Relaxed structures from a DFT study of Mo on Ir's site at the antiphase boundary on (110) in IrAl (Pm-3m)

They can include metastable forms and reference structures, such as a clean host or a free molecule. Learned potentials proposed many of the starting structures, and made any amorphous part.

A guest at one site (Al66Ir65Mo), relaxed in r2SCAN with forces of up to 0.11 eV/Å left:
132
Lattice="0 8.4674 0 -8.9811 0 0 -1.4968 0.7234 23.4705" pbc="T T T"
Ir -8.977 1.734 0.926
Ir -5.984 1.735 0.925
Ir -2.99 1.735 0.926
Al -7.481 3.852 0.933
Al -4.488 3.852 0.932
Al -1.493 3.852 0.932
Ir -8.977 5.969 0.927
Ir -5.984 5.969 0.927
Ir -2.99 5.969 0.926
Al -7.481 8.085 0.935
Al -4.487 8.085 0.935
Al -1.493 8.085 0.935
Ir -8.978 3.852 3.032
Ir -5.984 3.852 3.031
Ir -2.99 3.852 3.03
Ir -8.977 8.085 3.036
Ir -5.985 8.086 3.035
Ir -2.99 8.083 3.034
Al -7.481 1.734 3.054
Al -4.487 1.732 3.053
Al -1.493 1.732 3.053
Al -7.481 5.968 3.055
Al -4.487 5.969 3.054
Al -1.493 5.968 3.054
Ir -8.979 1.732 5.137
Ir -5.982 1.732 5.137
Ir -2.99 1.725 5.137
Ir -8.977 5.964 5.144
Ir -5.984 5.965 5.142
Ir -2.989 5.966 5.14
Al -7.48 3.847 5.171
Al -4.479 3.846 5.166
Al -1.501 3.845 5.167
Al -7.48 8.082 5.182
Al -4.49 8.08 5.179
Al -1.489 8.08 5.18
Ir -8.988 3.818 7.231
Ir -5.972 3.823 7.23
Ir -2.989 3.828 7.238
Ir -2.99 8.068 7.243
Al -7.477 1.715 7.303
Al -4.482 1.719 7.308
Al -1.496 1.718 7.311
Al -7.481 5.963 7.311
Al -4.481 5.954 7.307
Al -1.497 5.954 7.308
Ir -8.979 8.083 7.255
Ir -5.981 8.081 7.252
Al -7.474 3.859 9.33
Ir -8.998 5.865 9.345
Ir -5.964 5.864 9.343
Ir -6.012 1.636 9.421
Ir -2.989 1.601 9.354
Ir -8.933 1.651 9.429
Ir -2.991 5.82 9.358
Al -4.472 7.988 9.448
Al -1.507 7.99 9.446
Al -4.491 3.762 9.454
Al -1.491 3.765 9.455
Al -7.48 7.988 9.47
Mo -7.489 2.419 11.555
Al -8.947 4.674 11.637
Al -6.016 4.671 11.636
Al -9.06 0.362 11.717
Al -5.904 0.368 11.709
Al -2.991 0.453 11.662
Ir -4.543 2.596 11.736
Ir -1.441 2.596 11.734
Al -2.992 4.645 11.655
Ir -4.473 6.81 11.749
Ir -1.509 6.81 11.748
Ir -7.479 6.833 11.757
Al -8.986 2.475 13.811
Al -5.978 2.476 13.809
Al -2.991 2.475 13.761
Ir -7.481 4.565 13.836
Al -8.974 6.704 13.794
Al -5.988 6.705 13.795
Al -2.992 6.698 13.799
Ir -4.484 4.59 13.853
Ir -1.497 4.59 13.852
Ir -4.473 8.825 13.88
Ir -1.509 8.824 13.881
Ir -7.48 8.86 13.87
Al -8.974 4.58 15.917
Al -5.988 4.58 15.917
Al -2.991 4.579 15.92
Al -8.978 8.813 15.931
Al -5.983 8.813 15.932
Al -2.991 8.813 15.944
Ir -7.481 2.461 15.974
Ir -4.485 2.465 15.964
Ir -1.496 2.464 15.963
Ir -7.481 6.696 15.957
Ir -4.489 6.692 15.964
Ir -1.492 6.692 15.963
Al -8.98 2.459 18.05
Al -5.982 2.459 18.05
Al -8.976 6.691 18.048
Al -5.985 6.691 18.048
Al -2.991 6.689 18.048
Al -2.99 2.46 18.05
Ir -7.481 4.574 18.068
Ir -4.488 4.574 18.069
Ir -1.493 4.574 18.068
Ir -7.481 8.808 18.073
Ir -4.487 8.807 18.073
Ir -1.493 8.807 18.072
Ir -7.481 2.457 20.178
Ir -4.487 2.457 20.178
Ir -1.493 2.456 20.178
Al -8.978 4.574 20.167
Al -5.984 4.574 20.167
Al -2.99 4.574 20.167
Ir -7.481 6.689 20.177
Ir -4.487 6.69 20.178
Ir -1.493 6.69 20.177
Al -8.977 8.808 20.171
Al -5.984 8.808 20.171
Al -2.99 8.807 20.171
Al -8.978 2.458 22.286
Al -5.984 2.458 22.287
Al -2.99 2.457 22.287
Ir -7.481 4.575 22.286
Ir -4.487 4.574 22.286
Ir -1.493 4.574 22.286
Al -8.978 6.691 22.287
Al -5.984 6.691 22.287
Al -2.99 6.691 22.287
Ir -7.481 8.807 22.288
Ir -4.487 8.808 22.288
Ir -1.493 8.808 22.288

A guest at one site (Al66Ir65Mo, net moment 1.9 μB), relaxed in r2SCAN:
132
Lattice="0 8.4674 0 -8.9811 0 0 -1.4968 0.7234 23.4705" pbc="T T T"
Ir -8.978 1.73 0.927
Ir -5.984 1.731 0.928
Ir -2.99 1.73 0.927
Al -7.481 3.847 0.936
Al -4.487 3.847 0.937
Al -1.493 3.847 0.936
Ir -8.978 5.964 0.928
Ir -5.984 5.964 0.929
Ir -2.99 5.964 0.928
Al -7.481 8.081 0.936
Al -4.487 8.081 0.936
Al -1.493 8.081 0.936
Ir -8.978 3.848 3.032
Ir -5.984 3.848 3.033
Ir -2.99 3.847 3.033
Ir -8.978 8.081 3.033
Ir -5.984 8.081 3.033
Ir -2.991 8.081 3.033
Al -7.481 1.73 3.055
Al -4.487 1.729 3.055
Al -1.494 1.729 3.055
Al -7.481 5.963 3.056
Al -4.487 5.963 3.056
Al -1.493 5.963 3.056
Ir -8.979 1.726 5.137
Ir -5.984 1.726 5.137
Ir -2.991 1.726 5.138
Ir -8.978 5.959 5.138
Ir -5.985 5.959 5.139
Ir -2.991 5.959 5.138
Al -7.481 3.842 5.177
Al -4.488 3.842 5.177
Al -1.493 3.842 5.177
Al -7.482 8.075 5.177
Al -4.488 8.074 5.176
Al -1.494 8.075 5.176
Ir -8.978 3.828 7.239
Ir -5.985 3.828 7.239
Ir -2.991 3.829 7.238
Ir -8.979 8.061 7.236
Ir -5.985 8.061 7.236
Ir -2.991 8.061 7.237
Al -7.482 1.715 7.306
Al -4.484 1.715 7.309
Al -1.498 1.715 7.309
Al -4.489 5.949 7.31
Al -1.493 5.949 7.31
Al -7.482 5.95 7.316
Ir -8.98 1.607 9.345
Ir -5.983 1.605 9.345
Ir -2.992 1.597 9.362
Al -7.482 3.765 9.442
Al -4.488 3.758 9.439
Al -1.496 3.758 9.44
Ir -8.986 5.841 9.363
Ir -5.979 5.841 9.363
Ir -2.992 5.835 9.356
Al -7.483 7.987 9.445
Al -4.485 7.989 9.439
Al -1.497 7.99 9.439
Al -9.008 0.492 11.614
Al -5.951 0.491 11.615
Al -8.971 4.692 11.648
Al -5.989 4.691 11.648
Al -2.989 0.458 11.662
Ir -7.48 2.619 11.733
Ir -4.468 2.629 11.722
Ir -1.512 2.63 11.723
Al -2.989 4.71 11.651
Ir -4.496 6.848 11.732
Ir -1.483 6.85 11.731
Ir -7.481 6.865 11.765
Al -8.992 2.492 13.773
Al -5.968 2.492 13.773
Al -2.99 2.468 13.788
Al -9.012 6.684 13.818
Al -5.949 6.684 13.818
Al -2.989 6.727 13.788
Mo -7.479 8.801 13.788
Ir -7.48 4.603 13.859
Ir -4.481 4.599 13.861
Ir -1.498 4.6 13.861
Ir -4.482 8.838 13.858
Ir -1.496 8.838 13.858
Al -8.968 4.574 15.934
Al -5.991 4.574 15.934
Al -2.989 4.573 15.931
Al -8.984 8.799 15.931
Al -5.975 8.799 15.932
Al -2.989 8.81 15.918
Ir -7.479 2.448 15.957
Ir -4.483 2.462 15.965
Ir -1.496 2.463 15.965
Ir -7.479 6.684 15.982
Ir -4.475 6.685 15.977
Ir -1.503 6.685 15.977
Al -8.971 2.453 18.044
Al -5.988 2.453 18.045
Al -2.989 2.451 18.048
Ir -7.48 4.564 18.088
Ir -4.486 4.565 18.078
Ir -1.493 4.565 18.078
Al -8.975 6.682 18.051
Al -5.985 6.681 18.052
Al -2.989 6.684 18.058
Ir -7.48 8.8 18.082
Ir -4.486 8.802 18.073
Ir -1.492 8.802 18.072
Ir -7.48 2.448 20.185
Ir -4.487 2.449 20.181
Ir -1.492 2.449 20.181
Al -8.977 4.566 20.173
Al -5.984 4.566 20.173
Al -2.99 4.566 20.171
Ir -7.48 6.685 20.188
Ir -4.487 6.684 20.183
Ir -1.492 6.684 20.183
Al -8.977 8.801 20.171
Al -5.984 8.801 20.171
Al -2.989 8.802 20.17
Al -8.978 2.451 22.289
Al -5.983 2.451 22.289
Al -2.99 2.452 22.287
Ir -7.48 4.568 22.293
Ir -4.487 4.569 22.29
Ir -1.493 4.569 22.29
Al -8.977 6.686 22.29
Al -5.984 6.686 22.29
Al -2.99 6.685 22.289
Ir -7.48 8.803 22.292
Ir -4.486 8.802 22.29
Ir -1.494 8.802 22.29

A guest at one site (Al66Ir65Mo), relaxed in r2SCAN:
132
Lattice="0 8.4674 0 -8.9811 0 0 -1.4968 0.7234 23.4705" pbc="T T T"
Ir -8.979 1.734 0.93
Ir -5.984 1.735 0.935
Ir -2.989 1.734 0.93
Al -7.481 3.849 0.937
Al -4.487 3.849 0.937
Al -1.493 3.85 0.935
Ir -8.978 5.968 0.931
Ir -5.984 5.968 0.937
Ir -2.99 5.968 0.931
Al -7.481 8.085 0.937
Al -4.487 8.085 0.937
Al -1.493 8.085 0.934
Ir -8.978 3.848 3.036
Ir -5.984 3.848 3.038
Ir -2.99 3.848 3.036
Ir -8.978 8.082 3.035
Ir -5.984 8.082 3.037
Ir -2.99 8.082 3.036
Al -7.481 1.73 3.057
Al -4.487 1.73 3.057
Al -1.493 1.73 3.056
Al -7.481 5.964 3.058
Al -4.487 5.963 3.058
Al -1.493 5.963 3.057
Ir -8.978 1.722 5.14
Ir -5.984 1.723 5.141
Ir -2.991 1.722 5.141
Ir -8.978 5.957 5.14
Ir -5.984 5.957 5.14
Ir -2.99 5.956 5.141
Al -7.481 3.838 5.18
Al -4.487 3.837 5.18
Al -1.493 3.837 5.18
Al -7.481 8.072 5.178
Al -4.486 8.072 5.179
Al -1.494 8.072 5.178
Ir -8.979 3.82 7.239
Ir -5.983 3.82 7.239
Ir -2.99 3.818 7.242
Ir -8.979 8.054 7.239
Ir -5.983 8.055 7.239
Ir -2.99 8.054 7.242
Al -7.481 1.708 7.311
Al -4.486 1.708 7.316
Al -1.495 1.708 7.315
Al -7.481 5.941 7.313
Al -4.485 5.941 7.311
Al -1.495 5.941 7.311
Ir -8.979 1.587 9.358
Ir -5.985 1.586 9.358
Ir -2.99 1.586 9.368
Al -7.482 3.743 9.445
Ir -8.982 5.814 9.356
Ir -5.977 5.812 9.356
Ir -2.991 5.814 9.36
Al -7.482 7.977 9.432
Al -4.488 7.976 9.445
Al -1.493 7.976 9.446
Al -4.488 3.736 9.454
Al -1.493 3.738 9.454
Al -8.971 0.444 11.652
Al -5.989 0.444 11.652
Al -2.989 0.446 11.659
Ir -7.479 2.601 11.717
Ir -4.488 2.599 11.746
Ir -1.491 2.6 11.745
Al -8.977 4.68 11.655
Al -5.983 4.68 11.655
Al -2.989 4.68 11.657
Ir -7.481 6.819 11.682
Ir -4.488 6.834 11.722
Ir -1.492 6.835 11.723
Al -8.963 2.48 13.802
Al -5.997 2.48 13.801
Al -2.99 2.483 13.808
Ir -7.481 4.638 13.81
Ir -4.483 4.614 13.847
Ir -1.498 4.615 13.847
Al -8.968 6.718 13.774
Al -5.993 6.717 13.773
Al -2.99 6.717 13.787
Ir -7.481 8.802 13.807
Ir -4.482 8.828 13.846
Ir -1.498 8.828 13.846
Mo -7.48 2.47 15.939
Al -8.961 4.574 15.925
Al -6 4.575 15.924
Al -2.99 4.581 15.926
Al -8.962 8.835 15.922
Al -6 8.835 15.922
Al -2.99 8.828 15.926
Ir -4.463 2.468 15.957
Ir -1.517 2.469 15.956
Ir -7.481 6.703 15.952
Ir -4.494 6.703 15.956
Ir -1.486 6.703 15.957
Al -8.96 2.464 18.027
Al -6.002 2.464 18.026
Al -2.99 2.462 18.034
Al -2.99 6.696 18.043
Ir -7.48 4.614 18.111
Ir -4.482 4.586 18.077
Ir -1.498 4.586 18.077
Al -8.969 6.697 18.055
Al -5.992 6.697 18.055
Ir -7.48 8.779 18.106
Ir -4.482 8.803 18.078
Ir -1.498 8.803 18.078
Ir -7.48 2.458 20.198
Ir -4.491 2.459 20.174
Ir -1.489 2.459 20.174
Al -8.973 4.58 20.168
Al -5.988 4.58 20.168
Al -2.99 4.575 20.164
Ir -7.481 6.695 20.222
Ir -4.484 6.692 20.19
Ir -1.496 6.692 20.19
Al -8.973 8.807 20.168
Al -5.988 8.807 20.168
Al -2.99 8.811 20.164
Al -8.977 2.458 22.287
Al -5.984 2.458 22.287
Al -2.99 2.458 22.278
Ir -7.48 4.572 22.305
Ir -4.486 4.574 22.293
Ir -1.494 4.574 22.293
Al -8.978 6.692 22.293
Al -5.983 6.692 22.292
Al -2.99 6.692 22.287
Ir -7.481 8.813 22.307
Ir -4.486 8.811 22.293
Ir -1.494 8.811 22.293

A guest at one site (Al66Ir65Mo), relaxed in r2SCAN:
132
Lattice="0 8.4674 0 -8.9811 0 0 -1.4968 0.7234 23.4705" pbc="T T T"
Ir -8.973 1.734 0.923
Ir -5.984 1.735 0.949
Ir -2.994 1.734 0.924
Al -1.493 3.849 0.929
Al -7.476 3.854 0.934
Al -4.492 3.854 0.935
Ir -8.981 5.968 0.942
Ir -2.986 5.968 0.942
Al -7.476 8.08 0.935
Al -4.492 8.08 0.935
Al -1.493 8.086 0.929
Ir -5.984 5.968 0.977
Al -1.494 1.73 3.046
Ir -8.979 3.846 3.041
Ir -2.99 3.846 3.041
Ir -8.979 8.084 3.041
Ir -2.99 8.084 3.041
Al -7.481 1.73 3.055
Al -4.488 1.73 3.055
Ir -5.984 3.844 3.055
Al -7.481 5.964 3.061
Al -4.488 5.964 3.061
Al -1.494 5.964 3.056
Ir -5.984 8.086 3.055
Ir -8.98 1.723 5.145
Ir -2.99 1.722 5.146
Ir -8.979 5.956 5.147
Ir -2.991 5.956 5.147
Ir -5.985 1.723 5.152
Al -7.481 3.837 5.181
Al -4.488 3.837 5.181
Al -1.494 3.837 5.178
Ir -5.985 5.956 5.153
Al -7.481 8.073 5.181
Al -4.488 8.073 5.18
Al -1.494 8.072 5.178
Ir -8.979 3.821 7.246
Ir -5.985 3.821 7.249
Ir -2.991 3.821 7.246
Ir -8.979 8.054 7.245
Ir -5.985 8.054 7.248
Ir -2.991 8.054 7.246
Al -7.481 1.708 7.314
Al -4.487 1.708 7.313
Al -1.494 1.708 7.313
Al -7.481 5.942 7.316
Al -4.487 5.941 7.316
Al -1.494 5.942 7.315
Ir -8.979 1.586 9.364
Ir -5.982 1.585 9.365
Ir -2.991 1.585 9.365
Al -7.482 3.742 9.446
Al -4.488 3.741 9.449
Al -1.495 3.742 9.448
Ir -8.978 5.82 9.365
Ir -5.984 5.819 9.367
Ir -2.99 5.819 9.367
Al -7.482 7.977 9.446
Al -4.488 7.975 9.448
Al -1.495 7.976 9.448
Al -8.977 0.449 11.654
Al -5.982 0.448 11.654
Al -2.989 0.448 11.656
Ir -7.48 2.599 11.726
Ir -4.485 2.601 11.734
Ir -1.494 2.602 11.733
Al -8.976 4.679 11.654
Al -5.982 4.679 11.655
Al -2.989 4.68 11.657
Ir -7.481 6.836 11.725
Ir -4.485 6.836 11.733
Ir -1.493 6.837 11.733
Al -8.977 2.482 13.788
Al -5.983 2.482 13.788
Al -2.989 2.482 13.797
Ir -7.479 4.598 13.835
Al -8.976 6.715 13.784
Al -5.984 6.715 13.783
Al -2.989 6.716 13.789
Ir -7.48 8.841 13.837
Ir -4.485 4.601 13.851
Ir -1.493 4.602 13.851
Ir -4.485 8.839 13.851
Ir -1.493 8.839 13.851
Ir -7.48 2.468 15.935
Al -8.972 4.59 15.921
Al -5.988 4.59 15.921
Al -2.989 4.584 15.928
Ir -7.48 6.702 15.907
Ir -4.483 6.702 15.943
Ir -1.496 6.702 15.943
Al -8.971 8.817 15.922
Al -5.989 8.817 15.922
Al -2.989 8.822 15.928
Ir -4.491 2.468 15.962
Ir -1.487 2.468 15.962
Ir -7.481 4.614 18.015
Al -8.968 6.695 18.034
Al -5.993 6.695 18.034
Al -2.99 6.695 18.049
Ir -7.481 8.773 18.016
Al -8.955 2.461 18.072
Al -6.004 2.461 18.072
Al -2.99 2.461 18.063
Ir -4.483 4.587 18.054
Ir -1.497 4.587 18.054
Ir -4.482 8.8 18.054
Ir -1.498 8.8 18.054
Mo -7.481 2.458 20.175
Ir -4.457 2.457 20.174
Ir -1.523 2.458 20.174
Al -8.956 4.553 20.166
Al -6.004 4.553 20.166
Al -2.99 4.568 20.167
Ir -7.481 6.691 20.174
Ir -4.496 6.691 20.175
Ir -1.484 6.691 20.175
Al -8.956 8.832 20.166
Al -6.005 8.832 20.165
Al -2.99 8.815 20.167
Al -8.958 2.458 22.261
Al -6.004 2.458 22.26
Al -2.99 2.458 22.269
Ir -7.48 4.614 22.335
Ir -4.482 4.585 22.298
Ir -1.498 4.585 22.298
Al -8.968 6.692 22.295
Al -5.993 6.692 22.295
Al -2.99 6.691 22.281
Ir -7.48 8.771 22.336
Ir -4.482 8.798 22.298
Ir -1.497 8.798 22.298

A guest at one site (Al66Ir65Mo), relaxed in r2SCAN:
132
Lattice="0 8.4674 0 -8.9811 0 0 -1.4968 0.7234 23.4705" pbc="T T T"
Ir -8.982 1.744 0.939
Ir -2.985 1.744 0.939
Al -7.471 3.85 0.945
Al -4.496 3.85 0.945
Al -1.493 3.85 0.931
Ir -8.982 5.957 0.938
Ir -2.986 5.957 0.938
Al -7.46 8.084 0.909
Al -4.509 8.084 0.908
Al -1.493 8.084 0.918
Ir -5.983 1.773 0.976
Ir -5.983 5.93 0.977
Ir -8.974 8.082 3.031
Ir -2.995 8.082 3.031
Al -7.476 1.733 3.056
Al -4.492 1.733 3.056
Al -1.494 1.728 3.051
Ir -8.981 3.848 3.05
Ir -5.984 3.848 3.086
Ir -2.987 3.848 3.05
Al -7.476 5.96 3.056
Al -4.493 5.96 3.057
Al -1.494 5.965 3.051
Ir -5.984 8.082 3.057
Ir -8.979 1.721 5.149
Ir -2.991 1.721 5.149
Ir -8.979 5.959 5.149
Ir -2.99 5.958 5.149
Ir -5.985 1.718 5.163
Al -7.481 3.838 5.184
Al -4.488 3.838 5.184
Al -1.494 3.838 5.178
Ir -5.985 5.961 5.164
Al -7.481 8.072 5.178
Al -4.489 8.072 5.178
Al -1.494 8.072 5.169
Ir -8.979 3.821 7.249
Ir -2.991 3.82 7.249
Ir -8.981 8.055 7.247
Ir -2.99 8.054 7.248
Al -7.481 1.707 7.316
Al -4.488 1.707 7.316
Al -1.494 1.707 7.313
Ir -5.985 3.821 7.255
Al -7.481 5.943 7.315
Al -4.488 5.943 7.315
Al -1.494 5.943 7.312
Ir -5.985 8.056 7.255
Ir -8.979 1.588 9.367
Ir -5.983 1.588 9.371
Ir -2.99 1.587 9.367
Al -7.482 3.743 9.447
Al -4.488 3.742 9.448
Al -1.495 3.742 9.447
Ir -8.979 5.821 9.366
Ir -5.984 5.821 9.369
Ir -2.991 5.82 9.367
Al -7.482 7.977 9.446
Al -4.488 7.976 9.447
Al -1.495 7.977 9.447
Al -8.976 0.448 11.655
Al -5.982 0.447 11.656
Al -2.989 0.448 11.655
Ir -7.48 2.603 11.733
Ir -4.485 2.603 11.735
Ir -1.493 2.604 11.735
Al -8.976 4.682 11.653
Al -5.982 4.681 11.654
Al -2.988 4.682 11.654
Ir -7.481 6.836 11.73
Ir -4.486 6.836 11.734
Ir -1.493 6.838 11.734
Al -8.976 2.481 13.787
Al -5.983 2.481 13.787
Al -2.989 2.482 13.789
Ir -7.48 4.604 13.846
Al -8.977 6.717 13.786
Al -5.983 6.717 13.785
Al -2.989 6.717 13.789
Ir -7.479 8.836 13.847
Ir -4.485 4.604 13.853
Ir -1.493 4.604 13.853
Ir -4.484 8.837 13.854
Ir -1.493 8.837 13.854
Ir -7.479 2.463 15.938
Al -8.976 4.586 15.918
Al -5.984 4.586 15.918
Al -2.989 4.586 15.923
Ir -7.479 6.706 15.938
Al -8.976 8.82 15.923
Al -5.983 8.82 15.923
Al -2.989 8.82 15.932
Ir -4.485 2.466 15.953
Ir -1.493 2.466 15.953
Ir -4.485 6.703 15.953
Ir -1.492 6.704 15.953
Al -8.972 2.464 18.045
Al -5.989 2.464 18.045
Ir -7.48 4.577 18.016
Al -8.972 6.691 18.046
Al -5.989 6.691 18.046
Ir -7.48 8.81 18.044
Al -2.99 2.459 18.051
Ir -4.483 4.576 18.051
Ir -1.497 4.576 18.051
Al -2.99 6.696 18.051
Ir -4.491 8.81 18.07
Ir -1.488 8.81 18.07
Ir -7.481 2.495 20.124
Ir -7.481 6.652 20.126
Ir -4.483 2.467 20.163
Ir -1.498 2.467 20.163
Al -8.968 4.574 20.157
Al -5.993 4.574 20.157
Al -2.99 4.574 20.171
Ir -4.482 6.68 20.163
Ir -1.498 6.68 20.163
Al -8.956 8.808 20.193
Al -6.005 8.808 20.193
Al -2.99 8.808 20.184
Al -8.955 2.434 22.286
Al -6.006 2.434 22.286
Al -2.99 2.45 22.286
Ir -7.481 4.574 22.286
Ir -4.496 4.574 22.286
Ir -1.484 4.574 22.286
Al -8.956 6.714 22.286
Al -6.006 6.714 22.286
Al -2.99 6.697 22.286
Mo -7.481 8.808 22.286
Ir -4.457 8.807 22.286
Ir -1.523 8.808 22.286
